Relaxed point defects in AgScO2 (R-3m)

Each is one defect in a periodic cell, named by the atoms that it adds and removes. Nearby atoms may have rearranged, and its site needn't be the most stable one. Unless it was free, the lattice is the bulk crystal's, which may come from another functional.

O in place of one Sc atom (Ag16O33Sc15, charge -3), loosely relaxed in r2SCAN:
64
Lattice="6.4074 -3.6993 -6.2013 0 7.3986 -6.2013 6.4074 3.6993 6.2013" pbc="T T T"
O 6.37 3.719 -10.36
Sc 3.181 5.558 -9.251
O 6.38 1.889 -8.351
O 7.957 4.622 -8.351
O 4.812 4.616 -8.28
Ag 6.353 1.768 -6.319
Ag 8.043 4.704 -6.318
Ag 7.98 -0.899 -6.221
Ag 9.583 1.86 -6.224
Ag 4.774 4.636 -6.226
Ag 11.173 4.629 -6.222
O 6.305 1.453 -4.356
O 8.293 4.907 -4.354
O 7.994 -0.926 -4.158
O 3.145 1.845 -4.15
O 9.62 1.841 -4.165
O 1.564 4.628 -4.151
O 11.202 4.634 -4.158
O 4.594 4.743 -4.228
O 3.177 7.427 -4.151
O 4.733 -0.959 -4.129
O 6.379 7.449 -4.149
O 9.602 7.472 -4.127
Sc 7.915 1.009 -3.191
Sc 9.486 3.731 -3.194
Sc 1.594 6.475 -3.161
Sc 6.37 -1.811 -3.146
Sc 9.586 -1.835 -3.137
Sc 11.165 0.947 -3.068
Sc 4.81 1.004 -3.114
Sc 3.271 3.71 -3.115
Sc 12.787 3.71 -3.137
Sc 4.825 6.404 -3.117
Sc 7.939 6.427 -3.112
Sc 11.16 6.482 -3.144
Sc 1.588 0.963 -3.04
Sc 6.361 9.237 -3.041
O 7.561 3.027 -2.665
O 3.179 0.002 -2.057
O 6.399 0.013 -2.073
O 9.592 -0.041 -2.092
O 1.546 2.811 -2.081
O 11.237 2.803 -2.094
O 9.592 5.541 -2.076
O 3.156 5.571 -2.079
O 4.741 8.346 -2.082
O 7.99 8.34 -2.057
O 4.55 2.654 -1.981
O 6.378 5.827 -1.98
O 8.563 2.453 -1.721
Ag 3.203 0.016 -0.002
Ag 6.391 0.027 -0.01
Ag 9.591 -0.006 -0.009
Ag 12.768 0.025 0.001
Ag 4.758 2.77 0.017
Ag 11.202 2.79 -0.011
Ag 9.576 5.546 -0.011
Ag 6.385 5.591 0.02
Ag 7.991 8.311 -0.003
Ag 8.079 2.733 0.204
O 4.812 2.798 2.075
O 6.389 5.527 2.079
O 7.946 2.807 2.197
O 6.363 3.721 4.16

O in place of one Sc atom (Ag16O33Sc15, charge -5), loosely relaxed in r2SCAN:
64
Lattice="6.4074 -3.6993 -6.2013 0 7.3986 -6.2013 6.4074 3.6993 6.2013" pbc="T T T"
O 6.409 3.663 -10.355
Sc 6.405 5.533 -9.302
O 6.405 1.811 -8.307
O 4.842 4.586 -8.332
O 7.97 4.586 -8.334
Ag 4.765 4.661 -6.256
Ag 8.046 4.662 -6.257
Ag 3.196 7.309 -6.295
Ag 9.622 7.314 -6.301
Ag 6.406 1.786 -6.244
Ag 1.718 4.587 -6.226
Ag 11.092 4.59 -6.224
Ag 6.406 7.333 -6.134
O 4.536 4.786 -4.254
O 8.275 4.788 -4.253
O 4.874 -0.934 -4.205
O 7.938 -0.936 -4.204
O 6.407 1.628 -4.231
O 3.188 1.798 -4.175
O 9.626 1.798 -4.174
O 3.119 7.357 -4.233
O 9.707 7.364 -4.242
O 1.57 4.58 -4.14
O 11.241 4.58 -4.137
O 6.403 7.333 -4.063
Sc 3.301 3.681 -3.169
Sc 9.511 3.68 -3.17
Sc 1.628 6.432 -3.151
Sc 11.182 6.435 -3.152
Sc 4.853 0.975 -3.109
Sc 7.96 0.975 -3.108
Sc 4.952 6.332 -2.838
Sc 7.843 6.323 -2.832
Sc 6.409 8.987 -2.771
O 3.213 -0.065 -2.171
O 9.598 -0.065 -2.175
O 6.398 5.006 -2.226
O 1.56 2.703 -2.124
O 11.253 2.703 -2.126
O 9.642 5.502 -2.051
O 4.461 8.384 -2.116
O 8.352 8.377 -2.119
O 6.406 -0.035 -2.029
O 4.53 2.591 -1.985
O 8.283 2.591 -1.984
O 3.164 5.501 -2.048
O 6.401 7.288 -1.434
Ag 1.566 2.739 -0.065
Ag 11.245 2.739 -0.066
Ag 6.403 5.21 -0.127
Ag 4.803 2.682 0.009
Ag 8.01 2.684 0.01
Ag 3.183 5.504 -0.009
Ag 9.629 5.503 -0.011
Ag 6.408 11.054 -0.001
O 6.407 5.466 1.999
O 4.882 2.713 2.062
O 7.933 2.711 2.065
Sc 3.179 1.818 2.868
Sc 9.636 1.816 2.872
Sc 6.407 7.336 3.041
Sc 4.808 4.549 3.062
Sc 8.005 4.55 3.063
O 6.406 3.625 4.149

O in place of one Sc atom (Ag16O33Sc15, charge -2, atomic moments summing to 0.9 μB), loosely relaxed in r2SCAN:
64
Lattice="6.4074 -3.6993 -6.2013 0 7.3986 -6.2013 6.4074 3.6993 6.2013" pbc="T T T"
O 6.37 3.717 -10.364
Sc 3.181 5.558 -9.257
O 6.379 1.885 -8.337
O 4.809 4.618 -8.284
O 7.96 4.624 -8.338
Ag 6.337 1.725 -6.312
Ag 8.085 4.736 -6.315
Ag 4.802 -0.897 -6.209
Ag 7.98 -0.905 -6.222
Ag 9.592 1.861 -6.225
Ag 4.753 4.648 -6.232
Ag 11.175 4.618 -6.224
Ag 9.578 7.381 -6.207
O 8.265 4.878 -4.35
O 6.318 1.502 -4.344
O 7.989 -0.924 -4.16
O 3.15 1.843 -4.155
O 9.614 1.843 -4.163
O 11.198 4.634 -4.161
O 4.59 4.746 -4.235
O 3.176 7.428 -4.151
O 6.385 7.444 -4.157
O 4.744 -0.943 -4.133
O 1.559 4.628 -4.15
O 9.597 7.458 -4.131
Sc 7.929 0.98 -3.199
Sc 9.513 3.733 -3.203
Sc 1.595 6.473 -3.162
Sc 6.369 -1.821 -3.141
Sc 11.171 0.943 -3.07
Sc 4.797 1.005 -3.091
Sc 3.272 3.713 -3.121
Sc 12.791 3.706 -3.135
Sc 4.825 6.403 -3.123
Sc 7.933 6.434 -3.095
Sc 11.165 6.486 -3.141
Sc 1.591 0.962 -3.045
Sc 6.366 9.234 -3.047
O 7.533 3.047 -2.661
O 3.18 -0.003 -2.056
O 6.403 0.017 -2.077
O 9.585 -0.032 -2.085
O 1.547 2.808 -2.08
O 11.223 2.805 -2.086
O 9.59 5.534 -2.077
O 3.156 5.572 -2.079
O 4.745 8.346 -2.081
O 7.995 8.338 -2.056
O 4.553 2.657 -1.977
O 6.378 5.82 -1.976
O 8.527 2.47 -1.742
Ag 3.209 0.016 -0.002
Ag 6.399 0.029 -0.013
Ag 12.758 0.019 -0.002
Ag 4.742 2.767 0.022
Ag 9.577 5.545 -0.013
Ag 6.38 5.612 0.024
Ag 7.998 8.319 -0.001
Ag 8.111 2.727 0.193
O 4.812 2.797 2.079
O 6.387 5.529 2.081
O 7.953 2.803 2.179
Sc 3.183 1.858 3.065
O 6.365 3.717 4.159

O in place of one Sc atom (Ag16O33Sc15, charge -4, atomic moments summing to 0.9 μB), relaxed in r2SCAN:
64
Lattice="6.4074 -3.6993 -6.2013 0 7.3986 -6.2013 6.4074 3.6993 6.2013" pbc="T T T"
O 6.407 3.667 -10.36
O 6.405 1.823 -8.313
O 4.827 4.587 -8.326
O 7.983 4.587 -8.326
Ag 6.405 1.779 -6.252
Ag 4.758 4.652 -6.258
Ag 8.052 4.652 -6.258
Ag 1.642 4.635 -6.232
Ag 11.171 4.635 -6.232
Ag 3.21 7.331 -6.247
Ag 6.406 7.327 -6.159
Ag 9.602 7.332 -6.247
O 4.538 4.776 -4.26
O 8.275 4.777 -4.26
O 4.838 -0.953 -4.192
O 7.974 -0.956 -4.192
O 6.406 1.601 -4.24
O 3.191 1.805 -4.173
O 9.621 1.804 -4.172
O 1.571 4.59 -4.154
O 11.241 4.591 -4.154
O 3.183 7.368 -4.17
O 9.631 7.369 -4.17
O 6.406 7.356 -4.082
Sc 3.296 3.68 -3.158
Sc 9.516 3.679 -3.158
Sc 1.628 6.431 -3.152
Sc 11.184 6.431 -3.152
Sc 6.405 -1.863 -3.126
Sc 4.851 0.969 -3.115
Sc 7.96 0.967 -3.116
Sc 6.407 9.134 -2.97
Sc 4.921 6.345 -2.926
Sc 7.889 6.345 -2.925
O 6.403 4.973 -2.299
O 3.205 -0.056 -2.13
O 9.606 -0.057 -2.129
O 1.564 2.728 -2.121
O 11.246 2.727 -2.122
O 3.178 5.514 -2.051
O 9.632 5.514 -2.053
O 4.634 8.423 -2.11
O 8.179 8.425 -2.109
O 6.404 -0.047 -2.045
O 4.543 2.595 -1.992
O 8.268 2.594 -1.994
O 6.408 6.887 -1.409
Ag 1.577 2.745 -0.058
Ag 11.235 2.746 -0.058
Ag 6.404 5.054 -0.105
Ag 4.758 2.659 0.004
Ag 8.055 2.661 0.003
Ag 3.178 5.506 -0.01
Ag 9.633 5.506 -0.011
Ag 6.406 11.059 -0.01
O 7.955 2.735 2.05
O 6.406 5.468 2.024
O 4.859 2.735 2.051
Sc 3.181 1.825 2.97
Sc 9.631 1.826 2.97
Sc 6.405 7.348 3.038
Sc 4.797 4.581 3.077
Sc 8.014 4.581 3.076
O 6.405 3.663 4.137

Ag in place of one O atom (Ag17O31Sc16, charge +1), loosely relaxed in r2SCAN:
64
Lattice="6.4074 -3.6993 -6.2013 0 7.3986 -6.2013 6.4074 3.6993 6.2013" pbc="T T T"
Sc 3.173 5.569 -9.267
O 6.426 1.934 -8.347
O 4.83 4.61 -8.274
O 7.956 4.565 -8.335
Ag 0.802 6.859 -6.32
Ag 7.887 -1.047 -6.169
Ag 4.764 -0.627 -6.204
Ag 6.433 1.911 -6.245
Ag 9.595 1.865 -6.202
Ag 4.819 4.622 -6.183
Ag 7.981 4.576 -6.237
Ag 11.252 4.763 -6.176
Ag 9.388 7.299 -6.206
Ag 5.41 -3.053 -5.122
O 6.39 1.866 -4.162
O 7.991 4.638 -4.159
O 4.803 -0.89 -4.091
O 7.958 -0.909 -4.079
O 9.617 1.85 -4.138
O 3.191 1.869 -4.117
O 1.622 4.576 -4.125
O 4.782 4.64 -4.112
O 11.179 4.659 -4.089
O 3.25 7.411 -4.129
O 6.387 7.402 -4.112
O 9.584 7.395 -4.099
Sc 1.675 6.432 -3.172
Sc 9.6 -1.832 -3.117
Sc 4.78 0.972 -3.11
Sc 8.016 0.961 -3.143
Sc 6.392 3.711 -3.113
Sc 9.585 3.679 -3.142
Sc 12.797 3.703 -3.112
Sc 4.81 6.489 -3.054
Sc 7.96 6.477 -3.109
Sc 11.214 0.925 -3.04
Sc 3.196 3.689 -3.05
Sc 6.424 -1.699 -2.895
Sc 11.097 6.4 -2.938
O 3.202 0.018 -2.058
O 9.57 0.004 -2.065
O 1.57 2.771 -2.053
O 4.807 2.789 -2.058
O 7.994 2.785 -2.086
O 11.189 2.811 -2.062
O 6.397 5.546 -2.058
O 3.165 5.572 -2.074
O 7.997 8.318 -2.054
O 4.791 8.353 -2.058
O 6.397 0.097 -2.016
O 9.539 5.521 -2.03
Ag 3.432 0.078 0.005
Ag 6.4 0.056 0.041
Ag 4.793 2.812 0.006
Ag 8.008 2.772 -0.013
Ag 6.37 5.542 0.008
Ag 9.575 5.532 0.031
Ag 8.095 8.039 0.01
O 4.768 2.792 2.066
O 8.034 2.763 2.058
O 6.378 5.577 2.07
Sc 6.38 1.88 3.084
Sc 7.97 4.634 3.092
O 6.407 3.698 4.059

Ag in place of one O atom (Ag17O31Sc16, charge +3), loosely relaxed in r2SCAN:
64
Lattice="6.4074 -3.6993 -6.2013 0 7.3986 -6.2013 6.4074 3.6993 6.2013" pbc="T T T"
Sc 3.175 5.565 -9.27
O 6.417 1.932 -8.321
O 4.845 4.602 -8.29
O 7.951 4.579 -8.313
Ag 0.868 6.837 -6.455
Ag 7.884 -1.034 -6.184
Ag 4.775 -0.51 -6.233
Ag 6.434 1.933 -6.225
Ag 4.829 4.614 -6.186
Ag 7.969 4.571 -6.22
Ag 11.254 4.771 -6.189
Ag 9.314 7.247 -6.225
O 6.383 1.863 -4.158
O 7.989 4.642 -4.155
O 4.857 -0.959 -4.12
O 7.904 -0.97 -4.111
O 9.614 1.848 -4.124
O 3.183 1.855 -4.112
O 4.793 4.633 -4.116
O 1.62 4.652 -4.115
O 11.204 4.736 -4.117
O 3.189 7.374 -4.117
O 6.395 7.415 -4.113
O 9.667 7.379 -4.126
Sc 8.005 0.963 -3.159
Sc 9.578 3.686 -3.158
Sc 4.783 0.967 -3.123
Sc 3.212 3.677 -3.076
Sc 6.399 3.706 -3.085
Sc 4.832 6.478 -3.08
Sc 7.963 6.475 -3.122
Sc 11.194 0.938 -3.045
Sc 1.752 6.391 -2.954
Sc 6.413 -1.658 -2.823
Sc 11.05 6.378 -2.844
O 9.544 -0.016 -2.082
O 1.566 2.778 -2.056
O 4.798 2.766 -2.065
O 8.012 2.773 -2.091
O 11.193 2.839 -2.089
O 6.411 5.558 -2.065
O 4.786 8.35 -2.061
O 3.209 0 -2.045
O 6.395 0.126 -2.003
O 3.25 5.522 -2.017
O 9.505 5.503 -2.007
O 8.012 8.316 -2.047
Ag 3.445 0.058 0.032
Ag 6.39 0.079 0.047
Ag 4.797 2.81 0.001
Ag 8.008 2.775 -0.01
Ag 3.232 5.533 0.034
Ag 6.378 5.535 0.002
Ag 9.525 5.531 0.046
Ag 8.104 8.047 0.032
Ag 11.697 0.723 0.836
O 4.773 2.794 2.067
O 8.025 2.768 2.076
O 6.378 5.568 2.068
Sc 3.191 1.859 3.067
Sc 6.372 1.875 3.074
Sc 7.97 4.642 3.083
Sc 6.394 7.407 3.067
O 6.374 3.718 4.129

Ag in place of one O atom (Ag17O31Sc16, charge +2, atomic moments summing to 0.7 μB), loosely relaxed in r2SCAN:
64
Lattice="6.4074 -3.6993 -6.2013 0 7.3986 -6.2013 6.4074 3.6993 6.2013" pbc="T T T"
Sc 3.172 5.569 -9.267
O 6.421 1.931 -8.333
O 4.837 4.606 -8.284
O 7.954 4.575 -8.322
Ag 0.818 6.85 -6.385
Ag 7.895 -1.024 -6.177
Ag 4.762 -0.581 -6.217
Ag 6.43 1.92 -6.234
Ag 9.615 1.851 -6.187
Ag 4.825 4.618 -6.186
Ag 7.976 4.576 -6.227
Ag 11.244 4.75 -6.185
Ag 9.352 7.282 -6.214
Ag 5.353 -3.019 -5.212
O 6.388 1.865 -4.159
O 7.992 4.639 -4.156
O 4.829 -0.921 -4.105
O 7.931 -0.937 -4.095
O 9.618 1.848 -4.132
O 3.188 1.863 -4.116
O 1.62 4.615 -4.124
O 4.788 4.637 -4.116
O 11.191 4.694 -4.106
O 3.218 7.393 -4.127
O 6.391 7.408 -4.113
O 9.624 7.388 -4.112
Sc 8.012 0.961 -3.151
Sc 9.585 3.681 -3.15
Sc 9.599 -1.836 -3.126
Sc 4.781 0.971 -3.116
Sc 3.204 3.684 -3.066
Sc 6.395 3.709 -3.101
Sc 12.8 3.706 -3.125
Sc 1.713 6.413 -3.061
Sc 4.821 6.484 -3.07
Sc 7.961 6.476 -3.117
Sc 11.207 0.929 -3.042
Sc 6.419 -1.677 -2.855
Sc 11.076 6.387 -2.894
O 3.206 0.01 -2.052
O 9.559 -0.006 -2.071
O 1.57 2.776 -2.056
O 4.802 2.779 -2.062
O 8.004 2.78 -2.089
O 11.193 2.823 -2.073
O 6.404 5.552 -2.062
O 4.788 8.35 -2.061
O 8.004 8.316 -2.051
O 6.396 0.111 -2.009
O 9.526 5.513 -2.02
O 3.202 5.551 -2.048
Ag 3.435 0.068 0.016
Ag 6.394 0.067 0.044
Ag 4.794 2.811 0.004
Ag 8.007 2.775 -0.013
Ag 6.374 5.538 0.005
Ag 9.556 5.533 0.037
Ag 8.1 8.043 0.017
O 4.771 2.793 2.067
O 8.03 2.765 2.065
O 6.379 5.572 2.069
Sc 6.377 1.877 3.079
Sc 7.972 4.638 3.088
O 6.397 3.704 4.092

Sc in place of one O atom (Ag16O31Sc17, charge +1), loosely relaxed in r2SCAN:
64
Lattice="6.4074 -3.6993 -6.2013 0 7.3986 -6.2013 6.4074 3.6993 6.2013" pbc="T T T"
O 6.223 3.812 -10.273
O 6.292 1.79 -8.183
O 8.005 4.77 -8.168
Sc 7.969 2.804 -7.842
Ag 4.778 4.644 -6.685
Ag 7.962 -0.907 -6.181
Ag 11.181 4.651 -6.183
Ag 6.019 1.787 -6.076
Ag 7.827 5.001 -6.066
Sc 1.521 6.518 -4.398
O 1.55 4.541 -4.2
O 3.242 7.483 -4.19
O 7.965 -0.905 -4.093
O 3.168 1.879 -4.134
O 6.358 1.87 -4.05
O 4.753 4.657 -4.132
O 11.176 4.662 -4.094
O 6.37 7.421 -4.133
O 4.784 -0.958 -4.05
O 9.581 1.869 -4.037
O 7.971 4.661 -4.045
O 9.629 7.44 -4.049
Sc 6.422 -1.752 -3.056
Sc 9.605 -1.796 -3.066
Sc 4.758 0.96 -3.072
Sc 7.973 0.98 -3.051
Sc 3.198 3.723 -3.13
Sc 6.33 3.746 -3.104
Sc 9.549 3.705 -3.055
Sc 12.768 3.681 -3.071
Sc 11.139 6.419 -3.055
Sc 4.785 6.471 -3.131
Sc 7.957 6.504 -3.068
Sc 11.168 0.953 -3.047
O 3.136 0.043 -2.147
O 1.564 2.81 -2.061
O 4.757 8.341 -2.063
O 7.941 8.37 -2.144
O 9.57 0.022 -2.006
O 6.371 0.05 -2.04
O 4.743 2.791 -2.044
O 7.95 2.811 -2.042
O 11.177 2.802 -2.008
O 3.249 5.527 -1.974
O 6.363 5.597 -2.045
O 9.551 5.558 -2.042
Ag 3.417 0.002 -0.105
Ag 8.142 8.128 -0.106
Ag 6.341 0.054 0.015
Ag 12.5 0.19 -0.036
Ag 4.768 2.761 0.015
Ag 7.949 2.812 0.001
Ag 6.397 5.592 0.014
Ag 9.546 5.574 0.014
Ag 9.565 0.053 0.068
Ag 11.142 2.79 0.066
Ag 3.47 5.388 0.13
O 7.942 2.817 2.049
O 4.743 2.819 2.079
O 6.34 5.583 2.077
Sc 6.338 1.88 3.099
Sc 9.475 1.932 3.052
Sc 7.951 4.675 3.101
O 6.362 3.728 4.107

Sc in place of one O atom (Ag16O31Sc17, charge +3), loosely relaxed in r2SCAN:
64
Lattice="6.4074 -3.6993 -6.2013 0 7.3986 -6.2013 6.4074 3.6993 6.2013" pbc="T T T"
Sc 3.177 5.564 -9.1
O 6.447 1.916 -8.318
O 4.883 4.58 -8.331
O 7.98 4.563 -8.314
Ag 4.877 0.05 -6.289
Ag 8.772 6.886 -6.294
Ag 7.999 -0.974 -6.171
Ag 6.63 2.002 -6.223
Ag 8.01 4.362 -6.22
Ag 4.859 4.596 -6.215
Ag 11.248 4.652 -6.17
Ag 3.218 7.411 -6.178
Ag 0.323 7.22 -5.767
O 4.773 -1.112 -4.318
O 9.762 7.516 -4.319
O 6.451 1.83 -4.155
O 8.051 4.598 -4.155
O 8.037 -0.918 -4.088
O 3.213 1.828 -4.143
O 9.651 1.83 -4.094
O 1.639 4.596 -4.115
O 4.842 4.607 -4.132
O 11.228 4.601 -4.088
O 3.249 7.389 -4.116
O 6.429 7.406 -4.142
Sc 8.064 0.93 -3.086
Sc 4.818 0.961 -3.137
Sc 0.035 3.662 -3.093
Sc 3.245 3.663 -3.093
Sc 6.435 3.684 -3.088
Sc 9.637 3.654 -3.084
Sc 1.751 6.391 -3.064
Sc 7.986 6.447 -3.142
Sc 4.858 6.46 -3.09
Sc 3.255 9.245 -3.094
Sc 6.475 -1.786 -3.034
Sc 1.596 0.907 -3.042
Sc 11.191 6.386 -3.036
Sc 6.42 9.266 -3.039
O 6.372 -0.012 -2.083
O 4.841 2.727 -2.073
O 6.468 5.542 -2.075
O 9.605 5.586 -2.086
O 8.038 8.256 -2.051
O 3.276 0.007 -2.048
O 9.662 0.013 -1.977
O 11.231 2.734 -1.978
O 1.628 2.77 -2.044
O 8.033 2.762 -2.028
O 3.26 5.518 -2.043
O 4.821 8.305 -2.044
Ag 6.141 0.063 0.003
Ag 4.811 2.783 0.014
Ag 8.025 2.766 0.046
Ag 3.287 5.5 0.034
Ag 6.411 5.541 0.012
Ag 9.44 5.739 0.001
Ag 8.002 8.3 0.023
Sc 10.8 1.162 0.527
O 8.072 2.739 2.117
O 4.834 2.769 2.095
O 6.432 5.534 2.094
Sc 4.865 4.594 3.148
O 6.444 3.681 4.216

Sc in place of one O atom (Ag16O31Sc17, charge +5), loosely relaxed in r2SCAN:
64
Lattice="6.4074 -3.6993 -6.2013 0 7.3986 -6.2013 6.4074 3.6993 6.2013" pbc="T T T"
Sc 3.193 5.555 -9.166
O 6.427 1.931 -8.293
O 4.881 4.581 -8.339
O 7.962 4.571 -8.287
Ag 4.906 0.134 -6.269
Ag 8.81 6.796 -6.274
Ag 6.661 2.016 -6.2
Ag 8.007 4.342 -6.194
Ag 1.622 4.562 -6.168
Ag 4.853 4.598 -6.215
Ag 11.261 4.659 -6.151
Ag 0.577 7.134 -6.18
Ag 3.309 7.393 -6.175
O 4.843 -1.2 -4.399
O 9.905 7.533 -4.419
O 7.995 -0.954 -4.083
O 3.201 1.83 -4.133
O 6.447 1.831 -4.146
O 9.639 1.839 -4.089
O 4.826 4.61 -4.135
O 8.047 4.594 -4.138
O 11.229 4.639 -4.07
O 1.604 4.652 -4.097
O 3.182 7.376 -4.106
O 6.425 7.409 -4.131
Sc 1.61 0.925 -3.067
Sc 8.058 0.944 -3.085
Sc 4.812 0.999 -3.121
Sc 9.618 3.646 -3.068
Sc 0.021 3.664 -3.058
Sc 3.236 3.666 -3.108
Sc 6.42 3.687 -3.084
Sc 7.942 6.425 -3.118
Sc 4.848 6.458 -3.11
Sc 3.247 9.245 -3.073
Sc 6.41 9.235 -3.057
Sc 6.451 -1.716 -2.918
Sc 1.794 6.364 -2.913
Sc 11.12 6.373 -2.936
O 3.289 -0.019 -2.067
O 6.372 0.045 -2.054
O 4.822 2.743 -2.067
O 6.439 5.543 -2.07
O 9.558 5.567 -2.056
O 8.066 8.256 -2.064
O 9.669 0.037 -1.959
O 1.622 2.766 -2.023
O 8.02 2.76 -2.013
O 3.303 5.489 -2.002
O 4.816 8.304 -2.029
O 11.201 2.688 -1.921
Ag 6.206 0.102 0.022
Ag 1.591 2.695 0.048
Ag 4.806 2.785 0.013
Ag 8.001 2.758 0.048
Ag 6.39 5.55 0.017
Ag 9.394 5.709 0.021
Ag 3.31 5.49 0.058
Sc 10.669 1.287 0.318
O 8.062 2.743 2.105
O 4.824 2.753 2.09
O 6.431 5.552 2.099
Sc 4.841 4.602 3.088
O 6.401 3.698 4.199

Sc in place of one O atom (Ag16O31Sc17, charge -1), loosely relaxed in r2SCAN:
64
Lattice="6.4074 -3.6993 -6.2013 0 7.3986 -6.2013 6.4074 3.6993 6.2013" pbc="T T T"
O 6.256 3.921 -9.738
Sc 9.607 5.625 -9.114
Sc 4.839 2.705 -9.026
O 6.806 1.825 -8.421
Sc 8.218 3.068 -7.756
O 8.116 5.091 -7.802
Ag 4.329 4.781 -6.546
Ag 2.741 7.108 -6.432
Ag 5.437 7.345 -6.214
Ag 4.963 -1.019 -6.145
Ag 5.776 2.482 -6.146
Ag 9.882 7.433 -6.099
Ag 6.937 4.989 -5.955
O 1.608 4.403 -4.298
Sc 1.238 6.385 -4.284
O 3.24 1.94 -4.195
O 6.358 7.353 -4.184
O 4.919 -0.98 -4.056
O 6.456 1.862 -4.149
O 4.719 4.67 -4.052
O 8.054 4.654 -4.135
O 8.032 -0.906 -4.005
O 9.616 1.898 -4.049
O 11.289 4.723 -3.994
O 9.792 7.381 -3.991
O 2.77 7.27 -3.398
Sc 4.83 0.956 -3.167
Sc 6.383 3.736 -3.173
Sc 8.002 6.498 -3.186
Sc 11.217 0.955 -3.1
Sc 3.212 3.702 -3.062
Sc 9.607 3.749 -3.12
Sc 4.761 6.473 -3.1
Sc 7.998 1.003 -3.049
Sc 0.05 3.654 -3.037
Sc 6.537 -1.647 -2.86
O 3.155 0.043 -2.386
O 7.983 8.383 -2.273
O 1.61 2.698 -2.074
O 4.814 2.765 -2.087
O 8.003 2.86 -2.123
O 6.405 5.595 -2.114
O 4.856 8.357 -2.071
O 9.672 0.106 -1.984
O 6.407 0.209 -2.007
O 11.24 2.804 -2.024
O 9.517 5.535 -2.046
O 3.336 5.422 -1.791
Ag 7.933 8.171 -0.212
Ag 8.005 2.826 -0.12
Ag 6.403 5.614 -0.069
Ag 4.697 2.676 -0.033
Ag 9.477 5.591 -0.015
Ag 1.607 2.386 0.067
Ag 5.019 8.522 0.058
Ag 3.464 5.265 0.206
O 7.984 2.746 1.882
O 4.663 2.764 2.024
O 6.345 5.64 1.976
Sc 6.347 1.842 2.93
Sc 9.528 1.945 2.892
Sc 7.997 4.667 2.912
O 6.422 3.706 3.801
Ag 6.402 3.656 5.977

Sc in place of one O atom (Ag16O31Sc17, charge +2, atomic moments summing to 0.7 μB), loosely relaxed in r2SCAN:
64
Lattice="6.4074 -3.6993 -6.2013 0 7.3986 -6.2013 6.4074 3.6993 6.2013" pbc="T T T"
Sc 6.475 5.619 -9.094
Sc 3.183 5.566 -9.009
O 6.444 1.901 -8.351
O 8.013 4.534 -8.297
O 4.879 4.534 -8.241
Ag 4.695 0.104 -6.467
Ag 8.998 6.905 -6.295
Ag 7.88 -0.993 -6.153
Ag 6.6 1.958 -6.233
Ag 7.985 4.402 -6.216
Ag 4.853 4.559 -6.155
Ag 0.309 7.207 -5.779
O 9.768 7.55 -4.28
O 8.032 4.607 -4.162
O 4.821 -1.123 -4.086
O 7.982 -0.947 -4.068
O 9.628 1.812 -4.144
O 3.176 1.859 -4.104
O 6.462 1.85 -4.144
O 1.658 4.581 -4.112
O 4.835 4.6 -4.094
O 11.216 4.62 -4.126
O 3.255 7.366 -4.12
O 6.431 7.403 -4.142
Sc 4.814 0.942 -3.224
Sc 8.057 0.931 -3.1
Sc 9.63 3.638 -3.134
Sc 6.435 3.673 -3.066
Sc 1.736 6.385 -3.083
Sc 4.859 6.461 -3.091
Sc 7.989 6.451 -3.147
Sc 6.423 9.271 -3.058
Sc 1.592 0.905 -3.032
Sc 3.239 3.648 -3.044
Sc 11.188 6.385 -3.04
O 6.385 0.035 -2.053
O 9.639 -0.028 -2.061
O 4.847 2.705 -2.082
O 11.243 2.706 -2.132
O 3.251 5.529 -2.051
O 6.47 5.548 -2.079
O 9.597 5.585 -2.117
O 4.817 8.311 -2.065
O 3.275 0.035 -2.031
O 1.589 2.775 -2.028
O 8.049 2.765 -2.047
O 8.01 8.247 -2.028
Ag 3.233 0.021 0.028
Ag 6.259 0.067 0.011
Ag 4.825 2.744 -0.012
Ag 3.247 5.502 0.007
Ag 6.424 5.528 -0.008
Ag 9.383 5.809 0.01
Ag 7.987 8.312 0.037
Ag 4.843 8.378 0.001
Ag 8.164 2.792 0.055
Sc 10.898 1.303 0.696
O 4.833 2.739 2.053
O 6.453 5.512 2.052
O 8.107 2.727 2.159
Sc 3.243 1.835 3.062
Sc 4.859 4.578 3.105
Sc 6.429 7.346 3.062
O 6.421 3.676 4.181

Sc in place of one O atom (Ag16O31Sc17, charge +4, atomic moments summing to 0.6 μB), loosely relaxed in r2SCAN:
64
Lattice="6.4074 -3.6993 -6.2013 0 7.3986 -6.2013 6.4074 3.6993 6.2013" pbc="T T T"
Sc 3.182 5.56 -9.098
O 6.445 1.915 -8.296
O 4.884 4.58 -8.305
O 7.981 4.565 -8.294
Ag 4.904 0.015 -6.301
Ag 8.825 6.872 -6.306
Ag 7.981 -0.988 -6.169
Ag 6.607 2.015 -6.204
Ag 7.993 4.377 -6.203
Ag 1.611 4.582 -6.171
Ag 4.848 4.605 -6.194
Ag 11.251 4.678 -6.169
Ag 3.247 7.407 -6.171
Ag 0.39 7.188 -6.064
O 4.819 -1.15 -4.308
O 9.814 7.497 -4.31
O 7.992 -0.947 -4.088
O 3.215 1.832 -4.135
O 6.439 1.837 -4.147
O 9.643 1.835 -4.109
O 1.63 4.63 -4.108
O 4.834 4.611 -4.121
O 8.041 4.605 -4.146
O 11.227 4.654 -4.087
O 3.217 7.377 -4.11
O 6.429 7.404 -4.134
Sc 1.601 0.917 -3.075
Sc 8.061 0.94 -3.105
Sc 4.814 0.977 -3.121
Sc 9.626 3.65 -3.1
Sc 0.029 3.668 -3.105
Sc 3.237 3.666 -3.097
Sc 6.429 3.689 -3.078
Sc 7.968 6.441 -3.124
Sc 4.853 6.465 -3.094
Sc 6.413 9.256 -3.07
Sc 1.772 6.379 -2.991
Sc 6.469 -1.744 -2.93
Sc 11.151 6.371 -2.935
O 6.379 0.028 -2.053
O 4.829 2.733 -2.074
O 6.456 5.549 -2.075
O 9.575 5.561 -2.054
O 3.268 0.004 -2.048
O 9.653 0.009 -2.006
O 11.228 2.737 -2.005
O 1.615 2.765 -2.044
O 8.037 2.757 -2.033
O 3.274 5.509 -2.027
O 4.818 8.317 -2.043
O 8.036 8.264 -2.05
Ag 6.18 0.079 0.021
Ag 8.048 2.744 0.038
Ag 4.807 2.778 0.003
Ag 3.279 5.507 0.035
Ag 6.412 5.551 0.004
Ag 9.446 5.705 0.019
Sc 10.815 1.154 0.55
O 8.089 2.728 2.108
O 4.827 2.762 2.075
O 6.432 5.545 2.077
Sc 3.25 1.846 3.094
Sc 4.85 4.601 3.106
O 6.433 3.687 4.179
